Relaxed structures from a DFT study of AlCl3 adsorbed on Al/Co-terminated CoAl(110)

They can include metastable forms and reference structures, such as a clean host or a free molecule. Learned potentials proposed many of the starting structures, and made any amorphous part.

A slab (Al33Cl3Co32), relaxed in rev-vdW-DF2 with the first 32 atoms held:
68
Lattice="9.8332 0 0 -3.2777 9.2708 0 0 0 22.5" pbc="T T F"
Al 0 0 6
Co 2.458 0 6
Al 4.917 0 6
Co 7.375 0 6
Co -0.819 2.318 6
Al 1.639 2.318 6
Co 4.097 2.318 6
Al 6.555 2.318 6
Al -1.639 4.635 6
Co 0.819 4.635 6
Al 3.278 4.635 6
Co 5.736 4.635 6
Co -2.458 6.953 6
Al 0 6.953 6
Co 2.458 6.953 6
Al 4.917 6.953 6
Co 0.819 1.159 8.007
Al 3.278 1.159 8.007
Co 5.736 1.159 8.007
Al 8.194 1.159 8.007
Al 0 3.477 8.007
Co 2.458 3.477 8.007
Al 4.917 3.477 8.007
Co 7.375 3.477 8.007
Co -0.819 5.794 8.007
Al 1.639 5.794 8.007
Co 4.097 5.794 8.007
Al 6.555 5.794 8.007
Al -1.639 8.112 8.007
Co 0.819 8.112 8.007
Al 3.278 8.112 8.007
Co 5.736 8.112 8.007
Co 7.366 0.006 9.997
Al 1.643 2.313 10.014
Co 4.105 2.31 9.996
Co 8.998 2.327 10.016
Co 0.823 4.639 9.983
Al 3.276 4.631 10.007
Co 5.745 4.625 10.009
Al 8.186 4.622 10.024
Co 2.46 6.949 9.999
Co -2.446 6.962 9.996
Al 0.015 6.973 9.992
Al 4.914 6.957 10.009
Co -0.827 9.265 10.014
Al 1.635 9.268 10.018
Al 6.553 9.269 10.014
Al 6.558 2.321 10.056
Co 0.817 1.139 11.931
Co 2.479 3.472 11.929
Co -0.792 5.815 11.886
Co 4.091 5.779 11.925
Co 0.809 8.105 11.937
Co 5.728 8.122 11.927
Co 5.718 1.129 11.952
Al 8.194 1.15 12.121
Al 0.053 3.488 12.09
Al 4.91 3.468 12.11
Co 7.408 3.503 12.088
Al 6.551 5.834 12.057
Al 3.271 8.088 12.144
Al 3.26 1.144 12.151
Al 1.626 5.777 12.181
Al -1.654 8.073 12.343
Al -0.947 5.667 14.188
Cl 7.377 3.914 14.436
Cl -1.921 7.523 14.961
Cl 0.708 5.149 15.45

A slab (Al33Cl3Co32), relaxed in rev-vdW-DF2 with the first 32 atoms held:
68
Lattice="9.8332 0 0 -3.2777 9.2708 0 0 0 22.5" pbc="T T F"
Al 0 0 6
Co 2.458 0 6
Al 4.917 0 6
Co 7.375 0 6
Co -0.819 2.318 6
Al 1.639 2.318 6
Co 4.097 2.318 6
Al 6.555 2.318 6
Al -1.639 4.635 6
Co 0.819 4.635 6
Al 3.278 4.635 6
Co 5.736 4.635 6
Co -2.458 6.953 6
Al 0 6.953 6
Co 2.458 6.953 6
Al 4.917 6.953 6
Co 0.819 1.159 8.007
Al 3.278 1.159 8.007
Co 5.736 1.159 8.007
Al 8.194 1.159 8.007
Al 0 3.477 8.007
Co 2.458 3.477 8.007
Al 4.917 3.477 8.007
Co 7.375 3.477 8.007
Co -0.819 5.794 8.007
Al 1.639 5.794 8.007
Co 4.097 5.794 8.007
Al 6.555 5.794 8.007
Al -1.639 8.112 8.007
Co 0.819 8.112 8.007
Al 3.278 8.112 8.007
Co 5.736 8.112 8.007
Al 0.005 0.006 10.037
Co 2.455 0 9.998
Al 1.645 2.315 10.011
Co 4.095 2.326 10.004
Al 6.55 2.306 10.002
Co 9.01 2.318 9.994
Co 0.812 4.64 10.016
Al 3.28 4.629 10.038
Co 5.739 4.623 9.997
Al -1.644 4.656 10.024
Co -2.445 6.952 10.012
Al -0.001 6.951 10.032
Co 2.459 6.952 9.985
Al 4.915 6.952 10.007
Al 1.651 9.266 10.012
Co 4.105 9.267 9.994
Co 5.771 1.156 11.939
Co 4.105 5.815 11.941
Co 0.846 8.097 11.934
Co 5.727 8.092 11.942
Co 0.915 1.175 11.997
Co 2.473 3.393 12.002
Al -0.064 3.487 11.997
Co 7.372 3.465 11.955
Al 3.377 1.103 12.076
Al 8.219 1.154 12.104
Co -0.801 5.808 12.066
Al 1.685 5.783 12.069
Al 6.522 5.784 12.074
Al -1.648 8.132 12.104
Al 3.284 8.117 12.148
Al 4.93 3.487 12.152
Cl 1.21 2.604 13.826
Al 7.746 3.936 14.116
Cl -0.814 5.771 14.472
Cl 7.257 3.15 16.014

A slab (Al33Cl3Co32), relaxed in rev-vdW-DF2 with the first 32 atoms held:
68
Lattice="9.8332 0 0 -3.2777 9.2708 0 0 0 22.5" pbc="T T F"
Al 0 0 6
Co 2.458 0 6
Al 4.917 0 6
Co 7.375 0 6
Co -0.819 2.318 6
Al 1.639 2.318 6
Co 4.097 2.318 6
Al 6.555 2.318 6
Al -1.639 4.635 6
Co 0.819 4.635 6
Al 3.278 4.635 6
Co 5.736 4.635 6
Co -2.458 6.953 6
Al 0 6.953 6
Co 2.458 6.953 6
Al 4.917 6.953 6
Co 0.819 1.159 8.007
Al 3.278 1.159 8.007
Co 5.736 1.159 8.007
Al 8.194 1.159 8.007
Al 0 3.477 8.007
Co 2.458 3.477 8.007
Al 4.917 3.477 8.007
Co 7.375 3.477 8.007
Co -0.819 5.794 8.007
Al 1.639 5.794 8.007
Co 4.097 5.794 8.007
Al 6.555 5.794 8.007
Al -1.639 8.112 8.007
Co 0.819 8.112 8.007
Al 3.278 8.112 8.007
Co 5.736 8.112 8.007
Co 2.443 0.016 10.013
Al 4.917 0.002 10
Co -0.803 2.307 10.006
Al 1.637 2.312 10.042
Co 4.093 2.319 9.991
Al 6.549 2.322 10.001
Co 0.828 4.631 9.985
Al 3.282 4.633 10.01
Co 5.734 4.639 9.991
Al 8.192 4.634 10
Al 0.011 6.946 10.003
Co 2.465 6.947 9.985
Al 4.921 6.956 10.042
Co 7.355 6.962 10.013
Co 4.113 9.259 10.006
Al -0.001 0 10.082
Co 5.749 1.152 11.919
Co 2.486 3.486 11.935
Co 7.385 3.467 11.919
Co -0.804 5.768 11.919
Co 4.097 5.765 11.935
Co 0.849 8.107 11.919
Al 8.162 1.181 12.045
Al -1.561 8.057 12.017
Co 0.861 1.151 12.138
Al 3.333 1.151 12.116
Al -0.01 3.506 12.072
Al 4.94 3.46 12.15
Al 6.582 5.745 12.116
Al 1.642 5.792 12.14
Al 3.246 8.112 12.071
Co 5.758 8.076 12.138
Al -2.849 8.969 14.155
Cl 0.583 1.891 14.473
Cl 4.966 8.096 14.473
Cl -1.505 8.016 15.492

A slab (Al33Cl3Co32), relaxed in rev-vdW-DF2 with the first 32 atoms held:
68
Lattice="9.8332 0 0 -3.2777 9.2708 0 0 0 22.5" pbc="T T F"
Al 0 0 6
Co 2.458 0 6
Al 4.917 0 6
Co 7.375 0 6
Co -0.819 2.318 6
Al 1.639 2.318 6
Co 4.097 2.318 6
Al 6.555 2.318 6
Al -1.639 4.635 6
Co 0.819 4.635 6
Al 3.278 4.635 6
Co 5.736 4.635 6
Co -2.458 6.953 6
Al 0 6.953 6
Co 2.458 6.953 6
Al 4.917 6.953 6
Co 0.819 1.159 8.007
Al 3.278 1.159 8.007
Co 5.736 1.159 8.007
Al 8.194 1.159 8.007
Al 0 3.477 8.007
Co 2.458 3.477 8.007
Al 4.917 3.477 8.007
Co 7.375 3.477 8.007
Co -0.819 5.794 8.007
Al 1.639 5.794 8.007
Co 4.097 5.794 8.007
Al 6.555 5.794 8.007
Al -1.639 8.112 8.007
Co 0.819 8.112 8.007
Al 3.278 8.112 8.007
Co 5.736 8.112 8.007
Co 2.445 0.005 10.009
Co -0.806 2.306 10.016
Al 1.629 2.305 10.024
Co 4.102 2.332 9.995
Al 6.554 2.315 10.013
Co 0.822 4.64 9.983
Co 5.733 4.626 10.014
Al 8.189 4.638 10.014
Al 3.291 4.656 9.992
Al 4.915 6.949 10.018
Al -0.004 6.95 10.007
Co 2.454 6.953 9.999
Co 7.365 6.958 9.996
Al 1.643 9.27 10.009
Co 4.105 9.264 9.998
Al 0.002 0.003 10.057
Co 5.747 1.155 11.927
Co 2.469 3.509 11.885
Co 7.357 3.468 11.931
Co -0.831 5.813 11.929
Co 4.095 5.783 11.937
Co 0.807 8.101 11.925
Co 5.714 8.085 11.952
Co 0.833 1.199 12.089
Al 3.317 1.168 12.057
Al 8.186 1.155 12.121
Al -0.007 3.531 12.09
Al -1.645 8.103 12.11
Al 3.257 8.098 12.145
Al 1.627 5.776 12.183
Al 6.547 5.773 12.151
Al 4.885 3.449 12.344
Al 2.378 3.315 14.187
Cl 1.226 1.312 14.436
Cl 4.452 3.02 14.962
Cl 1.338 4.717 15.435

A slab (Al33Cl3Co32), relaxed in rev-vdW-DF2 with the first 32 atoms held:
68
Lattice="9.8332 0 0 -3.2777 9.2708 0 0 0 22.5" pbc="T T F"
Al 0 0 6
Co 2.458 0 6
Al 4.917 0 6
Co 7.375 0 6
Co -0.819 2.318 6
Al 1.639 2.318 6
Co 4.097 2.318 6
Al 6.555 2.318 6
Al -1.639 4.635 6
Co 0.819 4.635 6
Al 3.278 4.635 6
Co 5.736 4.635 6
Co -2.458 6.953 6
Al 0 6.953 6
Co 2.458 6.953 6
Al 4.917 6.953 6
Co 0.819 1.159 8.007
Al 3.278 1.159 8.007
Co 5.736 1.159 8.007
Al 8.194 1.159 8.007
Al 0 3.477 8.007
Co 2.458 3.477 8.007
Al 4.917 3.477 8.007
Co 7.375 3.477 8.007
Co -0.819 5.794 8.007
Al 1.639 5.794 8.007
Co 4.097 5.794 8.007
Al 6.555 5.794 8.007
Al -1.639 8.112 8.007
Co 0.819 8.112 8.007
Al 3.278 8.112 8.007
Co 5.736 8.112 8.007
Al 4.921 0.006 10.037
Co 7.372 -0.001 9.998
Co -0.822 2.326 10.004
Al 1.633 2.306 10.002
Co 4.094 2.318 9.993
Al 6.562 2.315 10.011
Al -1.636 4.629 10.038
Co 0.823 4.622 9.998
Co 5.73 4.64 10.015
Al 3.273 4.656 10.024
Co -2.457 6.951 9.985
Al -0.002 6.952 10.007
Co 2.472 6.952 10.012
Al 4.916 6.95 10.032
Al -3.265 9.266 10.012
Co -0.812 9.267 9.994
Co 0.855 1.156 11.938
Co -0.811 5.815 11.941
Co 0.811 8.092 11.942
Co 5.764 8.096 11.934
Co 5.833 1.174 11.996
Co 7.39 3.393 12.002
Co 2.457 3.465 11.956
Al 4.853 3.486 11.995
Al 8.294 1.102 12.077
Al 3.303 1.154 12.103
Al 1.606 5.783 12.075
Co 4.116 5.808 12.067
Al 6.602 5.782 12.068
Al -1.631 8.116 12.148
Al 3.27 8.131 12.104
Al 0.015 3.486 12.153
Cl 6.128 2.603 13.825
Al 2.842 3.932 14.116
Cl 4.107 5.772 14.473
Cl 2.388 3.119 16.011
